Relaxed structures: MgSe/MgS on MgS0.375Se0.625(001)

Each layer is strained to the substrate's lattice, and an alloy is one quasirandom cell.

Bulk MgSe, strained in its (001) plane (MgSe), relaxed in r2SCAN+rVV10:
{"group": "I-4m2", "cell": {"a": 4.12, "c": 6.071}, "sites": [["Mg", "2d", 0, 0.5, 0.75], ["Se", "2b", 0, 0, 0.5]]}

Bulk MgS, strained in its (001) plane (MgS), relaxed in r2SCAN+rVV10:
{"group": "Imm2", "cell": {"a": 4.12, "b": 4.12, "c": 5.378}, "sites": [["Mg", "2b", 0, 0.5, 0.1248], ["S", "2a", 0, 0, 0.8752]]}

A superlattice of the two layers (12 Mg, 6 S and 6 Se atoms), relaxed in r2SCAN:
24
Lattice="4.1196 0 0 0 4.1196 0 0 0 34.3471" pbc="T T T"
Mg 0 0 0.726
Se 2.06 0 2.239
Mg 2.06 2.06 3.757
Se 0 2.06 5.277
Mg 0 0 6.796
Se 2.06 0 8.314
Mg 2.06 2.06 9.832
Se 0 2.06 11.349
Mg 0 0 12.865
Se 2.06 0 14.381
Mg 2.06 2.06 15.896
Se 0 2.06 17.409
Mg 0 0 18.919
S 2.06 0 20.27
Mg 2.06 2.06 21.614
S 0 2.06 22.955
Mg 0 0 24.297
S 2.06 0 25.641
Mg 2.06 2.06 26.984
S 0 2.06 28.329
Mg 0 0 29.674
S 2.06 0 31.02
Mg 2.06 2.06 32.367
S 0 2.06 33.717
